Relaxed structures from a DFT study of the reaction SiH3Cl(g) → SiH2Cl* + H* (dissociative adsorption; SiH2Cl goes to the Ge atom and H to the Si atom) at the two atoms of one dimer (bare Si and bare Ge) on clean Si(001)-2×1

They can include metastable forms and reference structures, such as a clean host or a free molecule. Learned potentials proposed many of the starting structures, and made any amorphous part.

A slab (ClGeH35Si112), relaxed in r2SCAN+rVV10 with the first 64 atoms held:
149
Lattice="15.3748 0 0 0 15.3748 0 0 0 25" pbc="T T F"
H 1.922 0.789 6
H 5.766 0.789 6
H 9.609 0.789 6
H 13.453 0.789 6
H 1.922 3.055 6
H 5.766 3.055 6
H 9.609 3.055 6
H 13.453 3.055 6
H 1.922 4.633 6
H 5.766 4.633 6
H 9.609 4.633 6
H 13.453 4.633 6
H 1.922 6.899 6
H 5.766 6.899 6
H 9.609 6.899 6
H 13.453 6.899 6
H 1.922 8.476 6
H 5.766 8.476 6
H 9.609 8.476 6
H 13.453 8.476 6
H 1.922 10.742 6
H 5.766 10.742 6
H 9.609 10.742 6
H 13.453 10.742 6
H 1.922 12.32 6
H 5.766 12.32 6
H 9.609 12.32 6
H 13.453 12.32 6
H 1.922 14.586 6
H 5.766 14.586 6
H 9.609 14.586 6
H 13.453 14.586 6
Si 1.922 1.922 6.968
Si 5.766 1.922 6.968
Si 9.609 1.922 6.968
Si 13.453 1.922 6.968
Si 1.922 5.766 6.968
Si 5.766 5.766 6.968
Si 9.609 5.766 6.968
Si 13.453 5.766 6.968
Si 1.922 9.609 6.968
Si 5.766 9.609 6.968
Si 9.609 9.609 6.968
Si 13.453 9.609 6.968
Si 1.922 13.453 6.968
Si 5.766 13.453 6.968
Si 9.609 13.453 6.968
Si 13.453 13.453 6.968
Si 0 1.922 8.327
Si 3.844 1.922 8.327
Si 7.687 1.922 8.327
Si 11.531 1.922 8.327
Si 0 5.766 8.327
Si 3.844 5.766 8.327
Si 7.687 5.766 8.327
Si 11.531 5.766 8.327
Si 0 9.609 8.327
Si 3.844 9.609 8.327
Si 7.687 9.609 8.327
Si 11.531 9.609 8.327
Si 0 13.453 8.327
Si 3.844 13.453 8.327
Si 7.687 13.453 8.327
Si 11.531 13.453 8.327
Si 3.909 0 9.683
Si 7.672 -0.001 9.687
Si 11.594 -0.001 9.682
Si 15.36 0 9.685
Si 3.861 3.844 9.687
Si 7.627 3.845 9.688
Si 11.541 3.844 9.688
Si 15.311 3.843 9.68
Si 3.906 7.686 9.681
Si 7.669 7.687 9.684
Si 11.595 7.686 9.679
Si 15.357 7.687 9.684
Si 3.862 11.532 9.685
Si 7.627 11.53 9.685
Si 11.547 11.533 9.682
Si 15.312 11.533 9.678
Si 1.955 0.001 10.941
Si 1.89 3.844 10.94
Si 1.952 7.686 10.939
Si 9.64 7.684 10.935
Si 1.89 11.534 10.936
Si 9.584 11.528 10.946
Si 9.64 15.373 10.944
Si 9.577 3.855 10.959
Si 5.795 0 11.146
Si 13.482 -0.001 11.14
Si 5.737 3.843 11.147
Si 13.423 3.841 11.133
Si 5.79 7.684 11.14
Si 13.481 7.687 11.138
Si 5.737 11.532 11.143
Si 13.426 11.535 11.131
Si 1.921 1.923 12.268
Si 9.613 1.92 12.271
Si 1.918 5.766 12.269
Si 9.605 5.781 12.287
Si 1.916 9.611 12.261
Si 9.62 9.602 12.258
Si 1.92 13.453 12.267
Si 9.608 13.45 12.275
Si 13.452 1.922 12.545
Si 13.444 5.759 12.537
Si 5.762 9.606 12.544
Si 13.446 9.618 12.533
Si 13.451 13.452 12.547
Si 5.766 1.92 12.556
Si 5.762 5.767 12.557
Si 5.766 13.453 12.557
Si 3.734 1.818 13.808
Si 11.431 1.81 13.803
Si 0.102 2.031 13.8
Si 7.798 2.018 13.806
Si 0.092 5.648 13.792
Si 7.792 5.671 13.808
Si 3.732 5.875 13.808
Si 11.432 5.874 13.806
Si 3.73 9.507 13.795
Si 11.432 9.505 13.794
Si 0.094 9.725 13.787
Si 7.81 9.695 13.76
Si 0.102 13.343 13.801
Si 7.792 13.337 13.817
Si 3.734 13.565 13.807
Si 11.428 13.561 13.809
Si 0.978 0 14.536
Si 2.845 3.846 14.541
Si 10.55 3.845 14.512
Si 0.953 7.686 14.514
Si 2.844 11.536 14.531
Si 10.545 11.526 14.516
Si 8.69 15.366 14.545
Si 8.608 7.691 14.679
Si 8.337 3.843 15.241
Si 3.169 7.695 15.241
Si 8.319 11.496 15.241
Si 3.201 0.003 15.263
Si 10.915 0 15.265
Si 0.618 3.844 15.264
Si 0.62 11.528 15.262
Ge 10.979 7.694 15.414
H 5.83 8.859 16.305
H 8.035 7.797 16.405
Si 6.702 8.025 17.149
Cl 5.927 6.17 17.429
H 7.082 8.638 18.435

A slab (ClGeH35Si112), relaxed in r2SCAN+rVV10 with the first 64 atoms held:
149
Lattice="15.3748 0 0 0 15.3748 0 0 0 25" pbc="T T F"
H 1.922 0.789 6
H 5.766 0.789 6
H 9.609 0.789 6
H 13.453 0.789 6
H 1.922 3.055 6
H 5.766 3.055 6
H 9.609 3.055 6
H 13.453 3.055 6
H 1.922 4.633 6
H 5.766 4.633 6
H 9.609 4.633 6
H 13.453 4.633 6
H 1.922 6.899 6
H 5.766 6.899 6
H 9.609 6.899 6
H 13.453 6.899 6
H 1.922 8.476 6
H 5.766 8.476 6
H 9.609 8.476 6
H 13.453 8.476 6
H 1.922 10.742 6
H 5.766 10.742 6
H 9.609 10.742 6
H 13.453 10.742 6
H 1.922 12.32 6
H 5.766 12.32 6
H 9.609 12.32 6
H 13.453 12.32 6
H 1.922 14.586 6
H 5.766 14.586 6
H 9.609 14.586 6
H 13.453 14.586 6
Si 1.922 1.922 6.968
Si 5.766 1.922 6.968
Si 9.609 1.922 6.968
Si 13.453 1.922 6.968
Si 1.922 5.766 6.968
Si 5.766 5.766 6.968
Si 9.609 5.766 6.968
Si 13.453 5.766 6.968
Si 1.922 9.609 6.968
Si 5.766 9.609 6.968
Si 9.609 9.609 6.968
Si 13.453 9.609 6.968
Si 1.922 13.453 6.968
Si 5.766 13.453 6.968
Si 9.609 13.453 6.968
Si 13.453 13.453 6.968
Si 0 1.922 8.327
Si 3.844 1.922 8.327
Si 7.687 1.922 8.327
Si 11.531 1.922 8.327
Si 0 5.766 8.327
Si 3.844 5.766 8.327
Si 7.687 5.766 8.327
Si 11.531 5.766 8.327
Si 0 9.609 8.327
Si 3.844 9.609 8.327
Si 7.687 9.609 8.327
Si 11.531 9.609 8.327
Si 0 13.453 8.327
Si 3.844 13.453 8.327
Si 7.687 13.453 8.327
Si 11.531 13.453 8.327
Si 3.909 0 9.683
Si 7.672 0.001 9.687
Si 11.594 0.001 9.683
Si 15.359 0 9.685
Si 3.862 3.843 9.684
Si 7.628 3.844 9.685
Si 11.547 3.841 9.682
Si 15.312 3.842 9.678
Si 3.907 7.688 9.681
Si 7.67 7.688 9.684
Si 11.595 7.689 9.679
Si 15.357 7.688 9.684
Si 3.861 11.531 9.687
Si 7.627 11.529 9.688
Si 11.541 11.53 9.688
Si 15.31 11.532 9.679
Si 1.955 -0.001 10.941
Si 9.64 0.002 10.944
Si 1.891 3.841 10.936
Si 9.584 3.845 10.946
Si 1.952 7.689 10.939
Si 9.64 7.691 10.935
Si 1.89 11.531 10.939
Si 9.577 11.519 10.959
Si 5.795 0.001 11.146
Si 13.482 0.001 11.14
Si 5.738 3.842 11.143
Si 13.426 3.839 11.131
Si 5.791 7.691 11.14
Si 13.48 7.688 11.138
Si 5.737 11.532 11.147
Si 13.423 11.534 11.133
Si 1.92 1.922 12.268
Si 9.608 1.923 12.277
Si 1.917 5.763 12.26
Si 9.621 5.771 12.257
Si 1.919 9.609 12.269
Si 9.605 9.594 12.288
Si 1.921 13.451 12.268
Si 9.612 13.454 12.271
Si 13.45 1.923 12.546
Si 5.763 5.769 12.544
Si 13.447 5.757 12.534
Si 13.443 9.617 12.537
Si 13.451 13.453 12.546
Si 5.766 1.922 12.557
Si 5.763 9.609 12.556
Si 5.766 13.455 12.558
Si 3.734 1.813 13.807
Si 11.428 1.815 13.81
Si 0.102 2.032 13.8
Si 7.792 2.036 13.818
Si 0.095 5.648 13.787
Si 7.812 5.678 13.758
Si 3.731 5.869 13.794
Si 11.433 5.87 13.795
Si 3.733 9.504 13.807
Si 11.432 9.503 13.807
Si 0.092 9.726 13.792
Si 7.792 9.704 13.81
Si 0.102 13.342 13.8
Si 7.798 13.354 13.808
Si 3.734 13.56 13.808
Si 11.428 13.565 13.804
Si 0.976 0 14.536
Si 8.69 0.007 14.546
Si 2.844 3.842 14.532
Si 10.546 3.85 14.517
Si 0.954 7.687 14.514
Si 2.844 11.532 14.541
Si 10.548 11.531 14.514
Si 8.607 7.683 14.68
Si 8.32 3.878 15.242
Si 3.17 7.682 15.238
Si 8.333 11.531 15.248
Si 3.199 0 15.262
Si 10.915 0.001 15.267
Si 0.62 3.847 15.263
Si 0.618 11.53 15.265
Ge 10.979 7.682 15.414
H 5.833 6.508 16.27
H 8.037 7.576 16.399
Si 6.712 7.303 17.144
Cl 5.934 9.139 17.518
H 7.109 6.629 18.394

A slab (ClGeH35Si112), relaxed in r2SCAN+rVV10 with the first 64 atoms held:
149
Lattice="15.3748 0 0 0 15.3748 0 0 0 25" pbc="T T F"
H 1.922 0.789 6
H 5.766 0.789 6
H 9.609 0.789 6
H 13.453 0.789 6
H 1.922 3.055 6
H 5.766 3.055 6
H 9.609 3.055 6
H 13.453 3.055 6
H 1.922 4.633 6
H 5.766 4.633 6
H 9.609 4.633 6
H 13.453 4.633 6
H 1.922 6.899 6
H 5.766 6.899 6
H 9.609 6.899 6
H 13.453 6.899 6
H 1.922 8.476 6
H 5.766 8.476 6
H 9.609 8.476 6
H 13.453 8.476 6
H 1.922 10.742 6
H 5.766 10.742 6
H 9.609 10.742 6
H 13.453 10.742 6
H 1.922 12.32 6
H 5.766 12.32 6
H 9.609 12.32 6
H 13.453 12.32 6
H 1.922 14.586 6
H 5.766 14.586 6
H 9.609 14.586 6
H 13.453 14.586 6
Si 1.922 1.922 6.968
Si 5.766 1.922 6.968
Si 9.609 1.922 6.968
Si 13.453 1.922 6.968
Si 1.922 5.766 6.968
Si 5.766 5.766 6.968
Si 9.609 5.766 6.968
Si 13.453 5.766 6.968
Si 1.922 9.609 6.968
Si 5.766 9.609 6.968
Si 9.609 9.609 6.968
Si 13.453 9.609 6.968
Si 1.922 13.453 6.968
Si 5.766 13.453 6.968
Si 9.609 13.453 6.968
Si 13.453 13.453 6.968
Si 0 1.922 8.327
Si 3.844 1.922 8.327
Si 7.687 1.922 8.327
Si 11.531 1.922 8.327
Si 0 5.766 8.327
Si 3.844 5.766 8.327
Si 7.687 5.766 8.327
Si 11.531 5.766 8.327
Si 0 9.609 8.327
Si 3.844 9.609 8.327
Si 7.687 9.609 8.327
Si 11.531 9.609 8.327
Si 0 13.453 8.327
Si 3.844 13.453 8.327
Si 7.687 13.453 8.327
Si 11.531 13.453 8.327
Si 3.908 0 9.682
Si 7.672 0 9.687
Si 11.594 0 9.683
Si 15.358 0 9.685
Si 3.86 3.843 9.685
Si 7.627 3.844 9.685
Si 11.548 3.843 9.685
Si 15.311 3.843 9.681
Si 3.906 7.687 9.68
Si 7.669 7.687 9.684
Si 11.595 7.687 9.68
Si 15.357 7.687 9.686
Si 3.86 11.532 9.685
Si 7.627 11.531 9.685
Si 11.548 11.532 9.685
Si 15.311 11.532 9.681
Si 1.953 0 10.94
Si 9.641 -0.001 10.945
Si 1.89 3.843 10.939
Si 9.583 3.846 10.947
Si 1.953 7.688 10.939
Si 9.639 7.687 10.935
Si 1.89 11.531 10.939
Si 9.583 11.528 10.946
Si 5.794 0 11.144
Si 13.481 0 11.141
Si 5.736 3.841 11.141
Si 13.425 3.844 11.139
Si 5.791 7.687 11.139
Si 13.479 7.688 11.142
Si 5.736 11.533 11.141
Si 13.425 11.532 11.138
Si 1.92 1.922 12.268
Si 9.609 1.921 12.273
Si 1.92 5.765 12.266
Si 9.611 5.77 12.265
Si 1.92 9.609 12.267
Si 9.61 9.604 12.264
Si 1.919 13.453 12.267
Si 9.608 13.451 12.274
Si 13.451 1.923 12.548
Si 5.761 5.764 12.546
Si 13.447 5.763 12.547
Si 5.762 9.61 12.545
Si 13.447 9.612 12.546
Si 13.451 13.452 12.549
Si 5.763 1.92 12.553
Si 5.763 13.453 12.554
Si 3.733 1.815 13.806
Si 11.427 1.814 13.807
Si 0.103 2.032 13.803
Si 7.79 2.024 13.807
Si 0.103 5.657 13.799
Si 7.802 5.663 13.773
Si 3.736 5.872 13.802
Si 11.422 5.865 13.803
Si 3.736 9.503 13.802
Si 11.421 9.513 13.801
Si 0.102 9.717 13.8
Si 7.802 9.712 13.772
Si 0.103 13.343 13.802
Si 7.791 13.345 13.811
Si 3.732 13.561 13.805
Si 11.427 13.564 13.808
Si 0.981 0 14.538
Si 2.846 3.845 14.536
Si 10.537 3.842 14.521
Si 0.986 7.687 14.536
Si 2.846 11.531 14.536
Si 10.534 11.536 14.521
Si 8.683 15.372 14.544
Si 8.572 7.687 14.673
Si 8.314 3.854 15.242
Si 8.313 11.516 15.249
Si 3.204 0 15.263
Si 10.909 0.001 15.264
Si 0.621 3.846 15.266
Si 3.213 7.688 15.261
Si 0.622 11.529 15.265
Ge 10.949 7.69 15.393
H 7.685 7.711 16.197
Si 8.305 7.627 17.624
H 9.046 6.363 17.733
H 9.068 8.86 17.859
Cl 6.622 7.583 18.774
